Relaxed structures: Pd(001) on KBr(001) (rock salt structure)

The metal film is strained to fit the substrate, and the learned potential PET-MAD placed it. DFT then relaxed the substrate's upper half and the film's two nearest planes, with the rest of the film rigid.

The interface (18 Br, 18 K and 68 Pd atoms), relaxed in r2SCAN+rVV10:
104
Lattice="4.6221 9.2442 0 -9.2442 9.2442 0 0 0 26.3727" pbc="T T F"
K 0.002 4.617 5.517
Br -2.311 6.929 5.5
Br 2.312 6.929 5.5
K -4.62 9.239 5.517
K 0.002 9.239 5.517
Br -6.933 11.551 5.5
Br -2.311 11.551 5.5
Br 2.311 11.551 5.5
K -4.62 13.861 5.517
K 0.002 13.861 5.517
Br -2.311 16.173 5.5
K -4.62 18.483 5.517
Br 0 0 8.8
K -2.311 2.311 8.8
Br -4.622 4.622 8.8
Br 0 4.622 8.8
K -6.933 6.933 8.8
K -2.311 6.933 8.8
K 2.311 6.933 8.8
Br -4.622 9.244 8.8
Br 0 9.244 8.8
K -6.933 11.555 8.8
K -2.311 11.555 8.8
Br -4.622 13.866 8.8
K -0.023 4.636 12.096
K -4.639 4.665 12.091
K 0.018 9.246 12.094
K 4.601 9.234 12.092
K -4.628 9.262 12.098
K -4.599 13.88 12.09
Br -6.937 6.975 12.171
Br -2.301 6.983 12.239
Br -2.264 11.538 12.249
Br 2.289 6.879 12.258
Br -2.34 2.342 12.37
Br -6.971 11.586 12.36
Pd 1.683 6.151 14.829
Pd -6.754 7.187 14.809
Pd -1.607 11 14.812
Pd 1.119 11.574 14.845
Pd -7.294 12.649 14.838
Pd -0.765 2.826 14.93
Pd -1.327 8.265 14.939
Pd -7.018 9.913 14.93
Pd -3.759 5.045 15.036
Pd -1.057 5.564 14.975
Pd -4.036 7.744 14.968
Pd 1.413 8.849 14.992
Pd -4.308 10.478 15.015
Pd -1.867 13.722 14.98
Pd -4.842 15.902 14.97
Pd 4.117 9.367 15.064
Pd -4.573 13.175 15.053
Pd 0.727 1.78 16.904
Pd -2.249 3.929 16.916
Pd 0.478 4.484 16.86
Pd -5.291 6.125 16.907
Pd -2.538 6.663 16.934
Pd 0.192 7.196 16.896
Pd 2.898 7.734 16.927
Pd -8.208 8.28 16.905
Pd -5.537 8.824 16.895
Pd -2.799 9.377 16.91
Pd -0.126 9.937 16.863
Pd 2.594 10.478 16.921
Pd -5.825 11.555 16.918
Pd -3.05 12.085 16.924
Pd -0.345 12.616 16.886
Pd -6.111 14.277 16.896
Pd -3.356 14.825 16.917
Pd -0.771 2.853 18.851
Pd -3.762 5.028 18.851
Pd -1.043 5.572 18.851
Pd 1.676 6.116 18.851
Pd -6.753 7.203 18.851
Pd -4.034 7.747 18.851
Pd -1.315 8.291 18.851
Pd 1.404 8.834 18.851
Pd 4.123 9.378 18.851
Pd -7.025 9.922 18.851
Pd -4.306 10.466 18.851
Pd -1.587 11.009 18.851
Pd 1.132 11.553 18.851
Pd -7.297 12.641 18.851
Pd -4.578 13.185 18.851
Pd -1.859 13.728 18.851
Pd -4.85 15.903 18.851
Pd 0.724 1.765 20.796
Pd -2.267 3.94 20.796
Pd 0.452 4.484 20.796
Pd -5.257 6.116 20.796
Pd -2.538 6.659 20.796
Pd 0.18 7.203 20.796
Pd 2.899 7.747 20.796
Pd -8.248 8.291 20.796
Pd -5.529 8.834 20.796
Pd -2.81 9.378 20.796
Pd -0.092 9.922 20.796
Pd 2.627 10.466 20.796
Pd -5.801 11.553 20.796
Pd -3.082 12.097 20.796
Pd -0.363 12.641 20.796
Pd -6.073 14.272 20.796
Pd -3.354 14.816 20.796

The substrate's slab alone (18 Br and 18 K atoms), relaxed in r2SCAN+rVV10:
36
Lattice="4.6221 9.2442 0 -9.2442 9.2442 0 0 0 26.3727" pbc="T T F"
K 0.002 4.617 5.517
Br -2.311 6.929 5.5
Br 2.312 6.929 5.5
K -4.62 9.239 5.517
K 0.002 9.239 5.517
Br -6.933 11.551 5.5
Br -2.311 11.551 5.5
Br 2.311 11.551 5.5
K -4.62 13.861 5.517
K 0.002 13.861 5.517
Br -2.311 16.173 5.5
K -4.62 18.483 5.517
Br 0 0 8.8
K -2.311 2.311 8.8
Br -4.622 4.622 8.8
Br 0 4.622 8.8
K -6.933 6.933 8.8
K -2.311 6.933 8.8
K 2.311 6.933 8.8
Br -4.622 9.244 8.8
Br 0 9.244 8.8
K -6.933 11.555 8.8
K -2.311 11.555 8.8
Br -4.622 13.866 8.8
K 0.001 0.001 12.086
K -4.621 4.623 12.086
K 0.001 4.623 12.086
Br -2.316 6.932 12.097
Br 2.306 6.932 12.097
K -4.621 9.245 12.086
K 0.001 9.245 12.086
Br -6.938 11.554 12.097
Br -2.316 11.554 12.097
Br 2.306 11.554 12.097
K -4.621 13.867 12.086
Br -2.316 16.176 12.097

The strained film alone (68 Pd atoms), relaxed in r2SCAN+rVV10:
68
Lattice="4.6221 9.2442 0 -9.2442 9.2442 0 0 0 26.3727" pbc="T T F"
Pd -0.757 2.869 14.38
Pd -3.748 5.044 14.38
Pd -1.029 5.588 14.38
Pd 1.69 6.132 14.38
Pd -6.739 7.219 14.38
Pd -4.02 7.763 14.38
Pd -1.301 8.307 14.38
Pd 1.418 8.85 14.38
Pd 4.137 9.394 14.38
Pd -7.011 9.938 14.38
Pd -4.292 10.482 14.38
Pd -1.573 11.025 14.38
Pd 1.146 11.569 14.38
Pd -7.283 12.657 14.38
Pd -4.564 13.201 14.38
Pd -1.845 13.744 14.38
Pd -4.836 15.919 14.38
Pd 0.739 1.782 16.321
Pd -2.252 3.957 16.321
Pd 0.467 4.501 16.321
Pd -5.243 6.132 16.321
Pd -2.524 6.676 16.321
Pd 0.195 7.22 16.321
Pd 2.914 7.764 16.321
Pd -8.233 8.307 16.321
Pd -5.515 8.851 16.321
Pd -2.796 9.395 16.321
Pd -0.077 9.939 16.321
Pd 2.642 10.483 16.321
Pd -5.786 11.57 16.321
Pd -3.068 12.114 16.321
Pd -0.349 12.658 16.321
Pd -6.058 14.289 16.321
Pd -3.339 14.833 16.321
Pd -0.755 2.872 18.261
Pd -3.746 5.047 18.261
Pd -1.027 5.59 18.261
Pd 1.692 6.134 18.261
Pd -6.736 7.222 18.261
Pd -4.017 7.766 18.261
Pd -1.299 8.309 18.261
Pd 1.42 8.853 18.261
Pd 4.139 9.397 18.261
Pd -7.008 9.941 18.261
Pd -4.289 10.484 18.261
Pd -1.571 11.028 18.261
Pd 1.148 11.572 18.261
Pd -7.28 12.659 18.261
Pd -4.561 13.203 18.261
Pd -1.842 13.747 18.261
Pd -4.833 15.922 18.261
Pd 0.741 1.784 20.207
Pd -2.25 3.959 20.207
Pd 0.469 4.503 20.207
Pd -5.241 6.134 20.207
Pd -2.522 6.678 20.207
Pd 0.197 7.222 20.207
Pd 2.916 7.766 20.207
Pd -8.232 8.309 20.207
Pd -5.513 8.853 20.207
Pd -2.794 9.397 20.207
Pd -0.075 9.941 20.207
Pd 2.644 10.484 20.207
Pd -5.785 11.572 20.207
Pd -3.066 12.116 20.207
Pd -0.347 12.659 20.207
Pd -6.057 14.291 20.207
Pd -3.338 14.835 20.207
